Relaxed surfaces of CsSc10Te12 (P2/m)

Miller indices refer to the conventional cell with roughly a = 7.2 Å, b = 4.2 Å, c = 22.8 Å, beta = 90.0°. A slab's termination, or an adsorbate's site, needn't be the most stable one. Unless it was free, the lattice is the bulk crystal's, which may come from another functional.

A (001) slab (2 Cs, 20 Sc and 24 Te atoms), relaxed in r2SCAN+rVV10:
46
Lattice="7.1796 0 0 0 8.34 0 0 0 39.2199" pbc="T T F"
Cs 0.031 0 8.47
Te 4.76 0 11.13
Te 1.206 2.107 11.145
Te 4.785 4.17 11.087
Te 1.206 6.233 11.145
Sc 0.002 0 12.705
Sc 3.613 2.114 12.677
Sc 7.143 4.17 12.679
Sc 3.613 6.226 12.677
Te 2.408 0 14.491
Te 5.987 2.084 14.506
Te 2.391 4.17 14.498
Te 5.987 6.256 14.506
Sc 0.011 0 16.186
Sc 3.585 2.086 16.189
Sc 0.002 4.17 16.192
Sc 3.585 6.254 16.189
Te 4.784 0 17.906
Te 1.192 2.085 17.91
Te 4.781 4.17 17.907
Te 1.192 6.255 17.91
Sc 0.001 0 19.61
Sc 3.59 2.085 19.61
Sc 7.179 4.17 19.61
Sc 3.59 6.255 19.61
Te 2.399 0 21.313
Te 5.987 2.085 21.31
Te 2.396 4.17 21.314
Te 5.987 6.255 21.31
Sc 7.178 0 23.028
Sc 3.595 2.084 23.031
Sc 7.169 4.17 23.034
Sc 3.595 6.256 23.031
Te 4.789 0 24.722
Te 1.192 2.086 24.713
Te 4.772 4.17 24.729
Te 1.192 6.254 24.713
Sc 0.037 0 26.54
Sc 3.567 2.056 26.543
Sc 7.177 4.17 26.515
Sc 3.567 6.284 26.543
Te 2.394 0 28.133
Te 5.974 2.063 28.075
Te 2.42 4.17 28.09
Te 5.974 6.277 28.075
Cs 7.149 4.17 30.75

A (001) slab with Cs beyond the crystal's formula (2 Cs, 10 Sc and 12 Te atoms), relaxed in r2SCAN+rVV10:
24
Lattice="4.17 0 0 0 7.1796 0 0 0 39.2199" pbc="T T F"
Cs 0 0.081 8.446
Te 0 4.765 11.098
Te 2.085 1.212 11.165
Sc 2.085 3.63 12.709
Sc 0 7.145 12.739
Te 0 2.4 14.49
Te 2.085 5.987 14.516
Sc 0 0.01 16.185
Sc 2.085 3.581 16.184
Te 2.085 1.192 17.909
Te 0 4.782 17.903
Sc 0 0 19.61
Sc 2.085 3.59 19.61
Te 0 2.398 21.317
Te 2.085 5.987 21.31
Sc 2.085 3.599 23.036
Sc 0 7.169 23.035
Te 2.085 1.193 24.704
Te 0 4.78 24.73
Sc 0 0.034 26.481
Sc 2.085 3.55 26.511
Te 0 2.415 28.122
Te 2.085 5.968 28.055
Cs 0 7.099 30.773
